Relaxed structures from a DFT study of an adlayer of atomic H on Si-terminated hexagonal MoSi2(10-11)

They can include metastable forms and reference structures, such as a clean host or a free molecule. Learned potentials proposed many of the starting structures, and made any amorphous part.

A slab (H16Mo18Si42), relaxed in rev-vdW-DF2 with the first 27 atoms held:
76
Lattice="10.3614 0 0 -1.1248 10.3002 0 0 0 22.5" pbc="T T F"
Si 4.466 0.665 6
Si 9.451 2.389 6.018
Si 7.545 4.098 6
Si 2.169 5.822 6.018
Si 0.262 7.532 6
Si 5.248 9.255 6.018
Si 1.502 1.751 6.596
Si 4.58 5.184 6.596
Si 7.659 8.617 6.596
Si 7.383 1.099 7.139
Mo 5.476 2.832 7.148
Si 0.1 4.532 7.139
Mo 8.555 6.265 7.148
Si 3.179 7.965 7.139
Mo 1.273 9.699 7.148
Mo 9.818 0.487 7.717
Mo 2.536 3.92 7.717
Mo 5.614 7.354 7.717
Si 3.408 1.566 8.296
Mo 8.417 3.292 8.287
Si 6.487 4.999 8.296
Mo 1.134 6.726 8.287
Si -0.796 8.433 8.296
Mo 4.213 10.159 8.287
Si 0.491 2.657 8.839
Si 3.57 6.09 8.839
Si 6.649 9.524 8.839
Si 1.379 0.358 9.353
Si 6.363 2.101 9.405
Si 4.447 3.791 9.369
Si 9.47 5.521 9.377
Si 7.533 7.213 9.397
Si 2.153 8.967 9.406
Si 1.505 4.883 10.046
Si 4.547 8.312 9.986
Si 8.777 1.454 10.069
Si 4.276 0.773 10.515
Si 7.368 4.196 10.513
Si 0.069 7.624 10.532
Mo 2.358 2.512 10.567
Mo 5.453 5.936 10.588
Mo 8.496 9.377 10.614
Mo 9.811 3.627 11.045
Mo 2.497 7.066 11.134
Mo 6.701 0.228 11.156
Mo 5.261 3.021 11.567
Mo 8.357 6.454 11.645
Mo 1.084 9.895 11.574
Si 0.332 1.276 11.747
Si 6.296 8.09 11.768
Si 3.299 4.632 11.886
Si 7.636 2.487 12.341
Si 0.359 5.831 12.44
Si 3.433 9.304 12.398
H 6.106 0.141 12.784
Si 3.173 1.549 12.834
Si 1.293 3.563 12.779
Si 6.236 4.919 12.844
H 1.936 6.961 12.777
Si 4.407 6.998 12.761
Si -0.926 8.476 12.821
Si 7.385 10.265 12.837
H 7.47 7.362 12.924
H 7.903 5.254 12.98
H 4.742 2.056 13.073
H 0.649 8.978 13.111
H 9.598 1.065 13.239
H 7.973 2.575 13.813
H 0.54 5.917 13.944
H 3.595 9.307 13.904
H 1.138 3.152 14.212
H 4.236 6.595 14.19
H 7.062 9.66 14.172
H 2.915 1.819 14.283
H 6.073 5.258 14.294
H 9.164 8.733 14.275

A slab (H16Mo18Si42), relaxed in rev-vdW-DF2 with the first 27 atoms held:
76
Lattice="10.3614 0 0 -1.1248 10.3002 0 0 0 22.5" pbc="T T F"
Si 4.466 0.665 6
Si 9.451 2.389 6.018
Si 7.545 4.098 6
Si 2.169 5.822 6.018
Si 0.262 7.532 6
Si 5.248 9.255 6.018
Si 1.502 1.751 6.596
Si 4.58 5.184 6.596
Si 7.659 8.617 6.596
Si 7.383 1.099 7.139
Mo 5.476 2.832 7.148
Si 0.1 4.532 7.139
Mo 8.555 6.265 7.148
Si 3.179 7.965 7.139
Mo 1.273 9.699 7.148
Mo 9.818 0.487 7.717
Mo 2.536 3.92 7.717
Mo 5.614 7.354 7.717
Si 3.408 1.566 8.296
Mo 8.417 3.292 8.287
Si 6.487 4.999 8.296
Mo 1.134 6.726 8.287
Si -0.796 8.433 8.296
Mo 4.213 10.159 8.287
Si 0.491 2.657 8.839
Si 3.57 6.09 8.839
Si 6.649 9.524 8.839
Si 1.362 0.355 9.37
Si 6.383 2.085 9.395
Si 4.454 3.782 9.395
Si 9.446 5.54 9.39
Si 7.541 7.223 9.351
Si 2.152 8.964 9.403
Si 8.792 1.453 10.039
Si 1.463 4.878 9.99
Si 4.569 8.317 10.07
Si 4.271 0.767 10.505
Si 7.373 4.188 10.527
Si 0.068 7.631 10.529
Mo 2.371 2.506 10.596
Mo 5.434 5.942 10.607
Mo 8.507 9.377 10.569
Mo 9.81 3.627 11.034
Mo 2.5 7.084 11.15
Mo 6.69 0.215 11.159
Mo 5.266 3.038 11.643
Mo 8.375 6.439 11.572
Mo 1.055 9.894 11.569
Si 6.506 8.103 11.741
Si 3.182 4.642 11.797
Si 0.218 1.24 11.881
Si 7.73 2.489 12.385
Si 0.337 5.823 12.418
Si 3.359 9.302 12.403
H 6.101 0.024 12.782
Si 8.61 0.144 12.784
Si 3.155 1.504 12.844
Si 1.254 3.547 12.778
Si 6.378 5.028 12.819
Si 4.33 6.835 12.791
H 1.904 7.003 12.775
Si 9.304 8.4 12.84
H 4.381 3.966 12.926
H 4.801 1.873 13.002
H 7.976 5.476 13.09
H 5.455 7.98 13.146
H 0.507 8.92 13.066
H 7.98 2.586 13.875
H 0.512 5.936 13.92
H 3.561 9.241 13.903
H 1.157 3.129 14.214
H 4.067 6.343 14.181
H 7.266 10.026 14.203
H 2.981 1.827 14.295
H 6.108 5.307 14.269
H 9.05 8.669 14.291

A slab (H18Mo18Si42), relaxed in rev-vdW-DF2 with the first 27 atoms held:
78
Lattice="10.3614 0 0 -1.1248 10.3002 0 0 0 22.5" pbc="T T F"
Si 4.466 0.665 6
Si 9.451 2.389 6.018
Si 7.545 4.098 6
Si 2.169 5.822 6.018
Si 0.262 7.532 6
Si 5.248 9.255 6.018
Si 1.502 1.751 6.596
Si 4.58 5.184 6.596
Si 7.659 8.617 6.596
Si 7.383 1.099 7.139
Mo 5.476 2.832 7.148
Si 0.1 4.532 7.139
Mo 8.555 6.265 7.148
Si 3.179 7.965 7.139
Mo 1.273 9.699 7.148
Mo 9.818 0.487 7.717
Mo 2.536 3.92 7.717
Mo 5.614 7.354 7.717
Si 3.408 1.566 8.296
Mo 8.417 3.292 8.287
Si 6.487 4.999 8.296
Mo 1.134 6.726 8.287
Si -0.796 8.433 8.296
Mo 4.213 10.159 8.287
Si 0.491 2.657 8.839
Si 3.57 6.09 8.839
Si 6.649 9.524 8.839
Si 1.386 0.355 9.347
Si 4.457 3.784 9.345
Si 6.36 2.095 9.394
Si 9.454 5.511 9.385
Si 7.525 7.212 9.389
Si 2.154 8.957 9.403
Si 8.765 1.448 10.05
Si 4.541 8.311 9.986
Si 1.495 4.889 10.073
Si 4.27 0.768 10.513
Si 7.348 4.197 10.505
Si 0.071 7.631 10.516
Mo 2.35 2.526 10.582
Mo 5.451 5.945 10.579
Mo 8.503 9.374 10.611
Mo 6.697 0.22 11.143
Mo 9.771 3.641 11.165
Mo 2.491 7.052 11.157
Mo 5.269 3.014 11.567
Mo 8.345 6.472 11.646
Mo 1.096 9.884 11.581
Si 0.312 1.2 11.696
Si 3.414 4.679 11.744
Si 6.284 8.094 11.771
Si 7.558 2.426 12.398
Si 0.291 5.864 12.428
Si 3.427 9.298 12.408
H 6.093 0.131 12.769
Si 3.184 1.56 12.829
Si 1.241 3.403 12.81
H 9.15 3.485 12.775
Si 6.22 4.93 12.838
H 1.893 6.913 12.785
Si 4.414 7.009 12.775
Si -0.91 8.478 12.813
Si 7.391 10.268 12.796
H 7.458 7.391 12.919
H 7.862 5.334 13.014
H 9.632 1.101 13.14
H 4.76 2.067 13.078
H 0.665 8.981 13.122
H 2.387 4.532 13.158
H 7.766 2.378 13.898
H 0.519 5.781 13.924
H 3.605 9.309 13.913
H 0.938 2.922 14.196
H 4.236 6.596 14.201
H 7.118 9.764 14.18
H 2.941 1.848 14.281
H 6.047 5.227 14.297
H 9.165 8.736 14.264

A slab (H18Mo18Si42), relaxed in rev-vdW-DF2 with the first 27 atoms held:
78
Lattice="10.3614 0 0 -1.1248 10.3002 0 0 0 22.5" pbc="T T F"
Si 4.466 0.665 6
Si 9.451 2.389 6.018
Si 7.545 4.098 6
Si 2.169 5.822 6.018
Si 0.262 7.532 6
Si 5.248 9.255 6.018
Si 1.502 1.751 6.596
Si 4.58 5.184 6.596
Si 7.659 8.617 6.596
Si 7.383 1.099 7.139
Mo 5.476 2.832 7.148
Si 0.1 4.532 7.139
Mo 8.555 6.265 7.148
Si 3.179 7.965 7.139
Mo 1.273 9.699 7.148
Mo 9.818 0.487 7.717
Mo 2.536 3.92 7.717
Mo 5.614 7.354 7.717
Si 3.408 1.566 8.296
Mo 8.417 3.292 8.287
Si 6.487 4.999 8.296
Mo 1.134 6.726 8.287
Si -0.796 8.433 8.296
Mo 4.213 10.159 8.287
Si 0.491 2.657 8.839
Si 3.57 6.09 8.839
Si 6.649 9.524 8.839
Si 7.539 7.225 9.338
Si 1.365 0.359 9.369
Si 6.391 2.07 9.386
Si 4.47 3.764 9.367
Si 9.43 5.527 9.398
Si 2.15 8.96 9.397
Si 8.792 1.448 10.037
Si 1.452 4.886 10.018
Si 4.562 8.321 10.065
Si 4.265 0.763 10.504
Si 7.357 4.194 10.518
Si 0.067 7.641 10.51
Mo 2.377 2.529 10.593
Mo 5.42 5.943 10.604
Mo 8.508 9.374 10.569
Mo 6.686 0.202 11.152
Mo 9.785 3.636 11.152
Mo 2.49 7.078 11.164
Si 3.333 4.685 11.625
Mo 8.362 6.452 11.57
Mo 1.06 9.887 11.571
Mo 5.286 3.037 11.653
Si 6.501 8.113 11.722
Si 0.191 1.157 11.874
Si 7.641 2.425 12.429
Si 0.285 5.867 12.395
Si 3.353 9.297 12.41
H 6.084 0.027 12.772
Si 8.599 0.132 12.791
Si 3.165 1.511 12.837
Si 1.248 3.39 12.783
H 9.196 3.54 12.785
Si 6.38 5.053 12.81
Si 4.329 6.851 12.8
H 1.861 6.967 12.775
Si 9.317 8.408 12.831
H 4.421 3.963 12.914
H 4.817 1.889 13.015
H 2.334 4.578 13.078
H 7.958 5.567 13.118
H 0.523 8.92 13.072
H 5.452 7.974 13.16
H 7.825 2.422 13.934
H 0.501 5.81 13.892
H 3.561 9.246 13.91
H 1.016 2.959 14.197
H 4.054 6.319 14.175
H 7.24 9.998 14.203
H 3.007 1.832 14.294
H 6.107 5.303 14.264
H 9.055 8.677 14.281

A slab (H18Mo18Si42), relaxed in rev-vdW-DF2 with the first 27 atoms held:
78
Lattice="10.3614 0 0 -1.1248 10.3002 0 0 0 22.5" pbc="T T F"
Si 4.466 0.665 6
Si 9.451 2.389 6.018
Si 7.545 4.098 6
Si 2.169 5.822 6.018
Si 0.262 7.532 6
Si 5.248 9.255 6.018
Si 1.502 1.751 6.596
Si 4.58 5.184 6.596
Si 7.659 8.617 6.596
Si 7.383 1.099 7.139
Mo 5.476 2.832 7.148
Si 0.1 4.532 7.139
Mo 8.555 6.265 7.148
Si 3.179 7.965 7.139
Mo 1.273 9.699 7.148
Mo 9.818 0.487 7.717
Mo 2.536 3.92 7.717
Mo 5.614 7.354 7.717
Si 3.408 1.566 8.296
Mo 8.417 3.292 8.287
Si 6.487 4.999 8.296
Mo 1.134 6.726 8.287
Si -0.796 8.433 8.296
Mo 4.213 10.159 8.287
Si 0.491 2.657 8.839
Si 3.57 6.09 8.839
Si 6.649 9.524 8.839
Si 1.385 0.352 9.347
Si 6.379 2.083 9.38
Si 4.446 3.776 9.388
Si 9.453 5.512 9.387
Si 7.527 7.211 9.393
Si 2.16 8.961 9.395
Si 1.482 4.874 9.994
Si 4.553 8.298 9.975
Si 8.789 1.444 10.059
Si 4.274 0.759 10.503
Si 7.359 4.183 10.499
Si 0.075 7.627 10.513
Mo 2.374 2.51 10.582
Mo 5.45 5.921 10.609
Mo 8.502 9.369 10.616
Mo 6.701 0.236 11.142
Mo 2.5 7.074 11.13
Mo 9.78 3.626 11.151
Mo 5.266 3.027 11.639
Mo 1.094 9.872 11.572
Si 0.349 1.23 11.738
Mo 8.375 6.461 11.652
Si 3.238 4.692 11.801
Si 6.303 8.091 11.764
Si 7.585 2.426 12.411
Si 0.376 5.868 12.421
Si 3.438 9.289 12.393
H 6.119 0.113 12.771
Si 3.156 1.499 12.834
H 9.217 3.45 12.784
Si 1.356 3.58 12.771
Si 6.364 4.981 12.815
H 1.941 6.978 12.777
Si 4.425 7 12.76
Si -0.904 8.475 12.813
Si 7.405 10.267 12.79
H 4.401 3.95 12.927
H 7.486 7.371 12.924
H 4.796 1.889 13.01
H 8.016 5.335 13.042
H 9.667 1.099 13.15
H 0.675 8.964 13.113
H 7.805 2.36 13.908
H 0.559 5.863 13.926
H 3.603 9.316 13.899
H 1.156 3.149 14.19
H 4.255 6.554 14.178
H 7.124 9.77 14.175
H 2.977 1.795 14.292
H 6.145 5.248 14.274
H 9.174 8.737 14.263

A slab (H22Mo18Si42), relaxed in rev-vdW-DF2 with the first 27 atoms held:
82
Lattice="10.3614 0 0 -1.1248 10.3002 0 0 0 22.5" pbc="T T F"
Si 4.466 0.665 6
Si 9.451 2.389 6.018
Si 7.545 4.098 6
Si 2.169 5.822 6.018
Si 0.262 7.532 6
Si 5.248 9.255 6.018
Si 1.502 1.751 6.596
Si 4.58 5.184 6.596
Si 7.659 8.617 6.596
Si 7.383 1.099 7.139
Mo 5.476 2.832 7.148
Si 0.1 4.532 7.139
Mo 8.555 6.265 7.148
Si 3.179 7.965 7.139
Mo 1.273 9.699 7.148
Mo 9.818 0.487 7.717
Mo 2.536 3.92 7.717
Mo 5.614 7.354 7.717
Si 3.408 1.566 8.296
Mo 8.417 3.292 8.287
Si 6.487 4.999 8.296
Mo 1.134 6.726 8.287
Si -0.796 8.433 8.296
Mo 4.213 10.159 8.287
Si 0.491 2.657 8.839
Si 3.57 6.09 8.839
Si 6.649 9.524 8.839
Si 1.404 0.329 9.319
Si 4.473 3.771 9.335
Si 7.563 7.196 9.312
Si 6.366 2.052 9.371
Si 9.445 5.486 9.362
Si 2.16 8.921 9.359
Si 8.756 1.405 9.956
Si 1.45 4.847 9.968
Si 4.523 8.28 9.971
Si 4.282 0.736 10.503
Si 7.376 4.182 10.517
Si 0.087 7.608 10.494
Mo 2.386 2.503 10.65
Mo 5.43 5.931 10.646
Mo 8.522 9.351 10.616
Mo 6.708 0.176 11.203
Mo 9.796 3.618 11.201
Mo 2.499 7.052 11.207
Si 3.355 4.695 11.51
Si 6.441 8.118 11.496
Si 0.264 1.234 11.561
Mo 1.067 9.883 11.648
Mo 5.311 3.026 11.731
Mo 8.362 6.455 11.651
Si 7.698 2.311 12.331
Si 0.323 5.849 12.404
Si 3.384 9.283 12.413
H 6.166 0.088 12.836
Si 3.261 1.528 12.84
H 9.329 3.591 12.85
H 4.206 3.943 12.824
Si 6.403 5.205 12.819
H 1.921 6.944 12.829
Si -0.881 8.41 12.807
Si 7.45 10.178 12.818
H 1.322 0.503 12.9
Si 1.272 3.339 12.874
Si 4.298 6.794 12.895
H 7.478 7.401 12.886
H 4.912 1.858 13.049
H 8.106 5.38 13.074
H 0.785 8.807 13.062
H 9.579 1.053 13.166
H 6.24 3.487 13.168
H 5.259 7.858 13.44
H 2.159 4.429 13.47
H 7.872 2.341 13.832
H 0.46 5.851 13.906
H 3.549 9.304 13.913
H 0.901 2.54 14.095
H 3.95 6.017 14.133
H 7.172 9.612 14.177
H 3.094 1.781 14.311
H 6.207 5.424 14.289
H 9.29 8.658 14.276

A slab (H22Mo18Si42), relaxed in rev-vdW-DF2 with the first 27 atoms held:
82
Lattice="10.3614 0 0 -1.1248 10.3002 0 0 0 22.5" pbc="T T F"
Si 4.466 0.665 6
Si 9.451 2.389 6.018
Si 7.545 4.098 6
Si 2.169 5.822 6.018
Si 0.262 7.532 6
Si 5.248 9.255 6.018
Si 1.502 1.751 6.596
Si 4.58 5.184 6.596
Si 7.659 8.617 6.596
Si 7.383 1.099 7.139
Mo 5.476 2.832 7.148
Si 0.1 4.532 7.139
Mo 8.555 6.265 7.148
Si 3.179 7.965 7.139
Mo 1.273 9.699 7.148
Mo 9.818 0.487 7.717
Mo 2.536 3.92 7.717
Mo 5.614 7.354 7.717
Si 3.408 1.566 8.296
Mo 8.417 3.292 8.287
Si 6.487 4.999 8.296
Mo 1.134 6.726 8.287
Si -0.796 8.433 8.296
Mo 4.213 10.159 8.287
Si 0.491 2.657 8.839
Si 3.57 6.09 8.839
Si 6.649 9.524 8.839
Si 1.404 0.329 9.319
Si 4.473 3.771 9.334
Si 7.563 7.196 9.312
Si 6.365 2.052 9.371
Si 9.445 5.486 9.362
Si 2.16 8.921 9.359
Si 8.755 1.405 9.956
Si 1.45 4.847 9.969
Si 4.523 8.28 9.97
Si 4.282 0.736 10.503
Si 7.376 4.181 10.518
Si 0.088 7.609 10.494
Mo 2.386 2.503 10.648
Mo 5.43 5.932 10.646
Mo 8.522 9.351 10.617
Mo 6.708 0.176 11.203
Mo 9.795 3.617 11.202
Mo 2.499 7.052 11.206
Si 3.355 4.695 11.51
Si 6.442 8.118 11.495
Si 0.267 1.234 11.555
Mo 1.068 9.883 11.648
Mo 5.31 3.027 11.731
Mo 8.362 6.455 11.651
Si 7.698 2.309 12.332
Si 0.322 5.848 12.405
Si 3.384 9.283 12.414
H 6.161 0.083 12.835
Si 3.262 1.528 12.84
H 4.208 3.945 12.825
Si 6.402 5.203 12.818
H 1.918 6.941 12.828
Si -0.881 8.41 12.808
Si 7.45 10.176 12.823
H 1.318 0.505 12.896
Si 1.273 3.34 12.872
H 9.328 3.594 12.851
Si 4.299 6.795 12.895
H 7.474 7.401 12.883
H 4.912 1.856 13.048
H 8.105 5.382 13.075
H 0.786 8.808 13.062
H 9.571 1.045 13.184
H 6.239 3.483 13.168
H 5.259 7.857 13.443
H 2.164 4.434 13.457
H 7.869 2.343 13.833
H 0.46 5.848 13.908
H 3.546 9.302 13.915
H 0.905 2.549 14.098
H 3.95 6.015 14.131
H 7.162 9.592 14.172
H 3.095 1.782 14.311
H 6.206 5.421 14.288
H 9.291 8.658 14.276

A slab (H22Mo18Si42), relaxed in rev-vdW-DF2 with the first 27 atoms held:
82
Lattice="10.3614 0 0 -1.1248 10.3002 0 0 0 22.5" pbc="T T F"
Si 4.466 0.665 6
Si 9.451 2.389 6.018
Si 7.545 4.098 6
Si 2.169 5.822 6.018
Si 0.262 7.532 6
Si 5.248 9.255 6.018
Si 1.502 1.751 6.596
Si 4.58 5.184 6.596
Si 7.659 8.617 6.596
Si 7.383 1.099 7.139
Mo 5.476 2.832 7.148
Si 0.1 4.532 7.139
Mo 8.555 6.265 7.148
Si 3.179 7.965 7.139
Mo 1.273 9.699 7.148
Mo 9.818 0.487 7.717
Mo 2.536 3.92 7.717
Mo 5.614 7.354 7.717
Si 3.408 1.566 8.296
Mo 8.417 3.292 8.287
Si 6.487 4.999 8.296
Mo 1.134 6.726 8.287
Si -0.796 8.433 8.296
Mo 4.213 10.159 8.287
Si 0.491 2.657 8.839
Si 3.57 6.09 8.839
Si 6.649 9.524 8.839
Si 1.406 0.329 9.312
Si 4.483 3.762 9.32
Si 7.551 7.204 9.335
Si 6.364 2.054 9.359
Si 9.444 5.485 9.371
Si 2.163 8.919 9.362
Si 8.727 1.413 9.97
Si 1.474 4.838 9.956
Si 4.529 8.28 9.967
Si 4.291 0.741 10.494
Si 7.361 4.17 10.504
Si 0.093 7.615 10.517
Mo 2.365 2.484 10.616
Mo 8.509 9.365 10.646
Mo 5.464 5.937 10.65
Mo 6.703 0.185 11.206
Mo 9.787 3.609 11.203
Mo 2.513 7.052 11.2
Si 0.284 1.251 11.497
Si 6.434 8.129 11.509
Mo 5.271 3.016 11.648
Si 3.344 4.667 11.56
Mo 1.08 9.888 11.65
Mo 8.389 6.46 11.732
Si 0.416 5.744 12.331
Si 7.588 2.416 12.412
Si 3.402 9.282 12.403
H 6.128 0.076 12.829
Si 3.323 1.543 12.807
Si 1.292 3.31 12.819
H 9.249 3.521 12.837
Si 6.34 4.961 12.841
H 2.045 7.027 12.849
H 7.286 7.378 12.825
Si -0.88 8.636 12.818
H 1.321 0.534 12.885
H 4.401 3.935 12.9
Si 4.351 6.774 12.874
Si 7.378 10.229 12.893
H 7.989 5.291 13.05
H 4.99 1.939 13.061
H 0.823 8.812 13.074
H 2.296 4.484 13.167
H 9.319 6.915 13.169
H 9.467 0.994 13.431
H 5.24 7.864 13.468
H 0.591 5.773 13.832
H 7.755 2.436 13.913
H 3.539 9.285 13.906
H 3.979 5.977 14.095
H 7.032 9.456 14.134
H 1.015 2.743 14.177
H 3.133 1.79 14.275
H 6.172 5.215 14.312
H 9.285 8.856 14.288

A slab (H25Mo18Si42), relaxed in rev-vdW-DF2 with the first 27 atoms held:
85
Lattice="10.3614 0 0 -1.1248 10.3002 0 0 0 22.5" pbc="T T F"
Si 4.466 0.665 6
Si 9.451 2.389 6.018
Si 7.545 4.098 6
Si 2.169 5.822 6.018
Si 0.262 7.532 6
Si 5.248 9.255 6.018
Si 1.502 1.751 6.596
Si 4.58 5.184 6.596
Si 7.659 8.617 6.596
Si 7.383 1.099 7.139
Mo 5.476 2.832 7.148
Si 0.1 4.532 7.139
Mo 8.555 6.265 7.148
Si 3.179 7.965 7.139
Mo 1.273 9.699 7.148
Mo 9.818 0.487 7.717
Mo 2.536 3.92 7.717
Mo 5.614 7.354 7.717
Si 3.408 1.566 8.296
Mo 8.417 3.292 8.287
Si 6.487 4.999 8.296
Mo 1.134 6.726 8.287
Si -0.796 8.433 8.296
Mo 4.213 10.159 8.287
Si 0.491 2.657 8.839
Si 3.57 6.09 8.839
Si 6.649 9.524 8.839
Si 1.399 0.347 9.321
Si 4.477 3.787 9.335
Si 7.567 7.211 9.32
Si 6.363 2.058 9.366
Si 9.437 5.483 9.374
Si 2.157 8.934 9.36
Si 1.454 4.805 9.931
Si 4.536 8.246 9.916
Si 8.763 1.399 9.964
Si 4.301 0.754 10.509
Mo 2.4 2.482 10.545
Si 7.39 4.158 10.517
Si 0.114 7.617 10.514
Mo 5.452 5.92 10.667
Mo 8.537 9.367 10.651
Mo 6.72 0.173 11.207
Mo 2.549 7.063 11.194
Mo 9.766 3.614 11.307
Si 0.327 1.337 11.539
Si 3.253 4.64 11.547
Si 6.424 8.108 11.464
Mo 5.305 3.026 11.719
Mo 8.397 6.456 11.732
Mo 1.086 9.899 11.711
Si 0.506 5.738 12.241
Si 7.654 2.263 12.341
Si 3.51 9.22 12.285
H 1.115 0.499 12.841
Si 3.119 1.881 12.786
H 4.212 3.958 12.83
Si 6.37 5.164 12.837
H 7.303 7.365 12.827
Si -0.893 8.574 12.826
H 6.266 0.206 12.857
H 9.032 3.603 12.862
Si 4.277 6.686 12.933
H 2.307 7.127 12.897
Si 7.381 10.112 12.904
H 0.797 8.711 13.038
H 3.16 0.178 13.105
H 4.78 1.891 13.06
H 8.043 5.292 13.057
H 6.232 3.437 13.164
H 9.367 6.827 13.158
H 9.375 0.864 13.556
H 0.718 5.927 13.719
H 5.093 7.729 13.666
H 7.781 2.305 13.847
H 3.603 9.288 13.784
Si 0.244 3.549 13.869
H 3.896 5.75 14.05
H 6.989 9.26 14.078
H 2.805 2.138 14.218
H 1.651 3.965 14.173
H 6.2 5.371 14.314
H 9.29 8.793 14.299
H 0.157 2.144 14.398
H 9.73 4.353 14.794

A slab (H25Mo18Si42), relaxed in rev-vdW-DF2 with the first 27 atoms held:
85
Lattice="10.3614 0 0 -1.1248 10.3002 0 0 0 22.5" pbc="T T F"
Si 4.466 0.665 6
Si 9.451 2.389 6.018
Si 7.545 4.098 6
Si 2.169 5.822 6.018
Si 0.262 7.532 6
Si 5.248 9.255 6.018
Si 1.502 1.751 6.596
Si 4.58 5.184 6.596
Si 7.659 8.617 6.596
Si 7.383 1.099 7.139
Mo 5.476 2.832 7.148
Si 0.1 4.532 7.139
Mo 8.555 6.265 7.148
Si 3.179 7.965 7.139
Mo 1.273 9.699 7.148
Mo 9.818 0.487 7.717
Mo 2.536 3.92 7.717
Mo 5.614 7.354 7.717
Si 3.408 1.566 8.296
Mo 8.417 3.292 8.287
Si 6.487 4.999 8.296
Mo 1.134 6.726 8.287
Si -0.796 8.433 8.296
Mo 4.213 10.159 8.287
Si 0.491 2.657 8.839
Si 3.57 6.09 8.839
Si 6.649 9.524 8.839
Si 1.393 0.339 9.345
Si 4.491 3.745 9.341
Si 7.575 7.204 9.316
Si 6.381 2.042 9.353
Si 9.466 5.484 9.356
Si 2.166 8.94 9.352
Si 4.561 8.262 9.923
Si 8.759 1.409 9.97
Si 1.519 4.848 9.999
Si 4.308 0.762 10.506
Si 7.395 4.17 10.491
Si 0.086 7.63 10.498
Mo 5.44 5.866 10.64
Mo 8.525 9.325 10.61
Mo 2.323 2.498 10.713
Mo 9.822 3.68 11.147
Mo 2.531 7.12 11.081
Mo 6.767 0.168 11.216
Si 6.398 8.066 11.523
Si 0.201 1.216 11.559
Mo 5.333 2.937 11.633
Si 3.378 4.638 11.642
Mo 8.361 6.444 11.693
Mo 1.1 9.873 11.719
Si 0.433 5.811 12.188
Si 7.686 2.398 12.277
Si 3.511 9.203 12.254
H 9.717 1.201 12.821
Si 3.329 1.797 12.838
Si 6.339 4.913 12.814
Si 4.304 6.767 12.76
H 2.302 7.019 12.783
H 7.275 7.27 12.809
Si 9.418 8.616 12.843
H 6.471 0.159 12.931
H 1.183 0.337 12.884
H 9.649 3.618 12.9
H 5.031 1.751 12.975
H 8.013 5.218 12.986
H 5.304 7.984 12.971
H 0.757 8.63 12.991
H 3.165 0.093 13.144
Si 1.046 3.183 13.062
H 4.943 3.729 13.135
H 3.111 4.813 13.105
Si 7.225 10.057 13.123
H 9.252 6.872 13.153
H 7.96 2.507 13.749
H 0.679 5.941 13.657
H 3.686 9.214 13.755
H 6.9 8.78 13.888
H 0.697 2.042 13.986
H 1.584 4.123 14.085
H 4.124 6.433 14.204
H 8.676 0.57 14.345
H 3.148 2.024 14.309
H 6.184 5.234 14.27
H 9.292 8.758 14.335

A slab (H25Mo18Si42), relaxed in rev-vdW-DF2 with the first 27 atoms held:
85
Lattice="10.3614 0 0 -1.1248 10.3002 0 0 0 22.5" pbc="T T F"
Si 4.466 0.665 6
Si 9.451 2.389 6.018
Si 7.545 4.098 6
Si 2.169 5.822 6.018
Si 0.262 7.532 6
Si 5.248 9.255 6.018
Si 1.502 1.751 6.596
Si 4.58 5.184 6.596
Si 7.659 8.617 6.596
Si 7.383 1.099 7.139
Mo 5.476 2.832 7.148
Si 0.1 4.532 7.139
Mo 8.555 6.265 7.148
Si 3.179 7.965 7.139
Mo 1.273 9.699 7.148
Mo 9.818 0.487 7.717
Mo 2.536 3.92 7.717
Mo 5.614 7.354 7.717
Si 3.408 1.566 8.296
Mo 8.417 3.292 8.287
Si 6.487 4.999 8.296
Mo 1.134 6.726 8.287
Si -0.796 8.433 8.296
Mo 4.213 10.159 8.287
Si 0.491 2.657 8.839
Si 3.57 6.09 8.839
Si 6.649 9.524 8.839
Si 1.377 0.337 9.349
Si 4.494 3.763 9.333
Si 9.448 5.514 9.336
Si 7.568 7.176 9.309
Si 6.379 2.034 9.394
Si 2.156 8.923 9.353
Si 1.474 4.853 9.934
Si 4.524 8.265 9.953
Si 8.702 1.509 10.14
Si 4.284 0.716 10.507
Si 0.084 7.627 10.468
Si 7.402 4.053 10.569
Mo 5.429 5.882 10.63
Mo 2.36 2.46 10.657
Mo 8.538 9.397 10.678
Mo 9.858 3.751 11.029
Mo 2.523 7.045 11.153
Mo 6.684 0.125 11.263
Si 6.455 8.079 11.426
Si 0.23 1.281 11.642
Si 3.305 4.643 11.579
Mo 8.38 6.464 11.636
Mo 1.129 9.833 11.718
Mo 5.276 2.998 11.762
Si 0.345 5.885 12.342
Si 3.44 9.068 12.405
H 9.45 3.538 12.7
Si 3.127 1.672 12.838
Si 1.129 3.476 12.787
Si 6.477 5.171 12.771
Si 4.356 6.709 12.842
H 1.931 6.867 12.769
H 4.763 10.167 12.781
H 1.296 0.266 12.946
H 4.287 3.938 12.9
H 7.492 7.306 12.887
Si -0.907 8.378 12.853
H 2.312 4.576 13.032
H 8.177 5.327 13.023
H 0.754 8.617 12.993
H -0.145 1.47 13.075
H 4.754 1.865 13.069
H 6.343 3.468 13.109
Si 7.375 9.939 13.054
H 2.107 10.215 13.126
Si 7.005 1.73 13.214
H 5.272 7.794 13.395
H 8.191 2.561 13.587
H 0.526 5.792 13.848
H 6.89 8.813 13.935
H 3.536 9.061 13.922
H 3.945 5.985 14.093
H 8.996 0.527 14.162
H 0.951 3.092 14.218
H 6.237 5.4 14.236
H 2.927 1.862 14.31
H 9.318 8.577 14.336
H 6.435 1.314 14.546
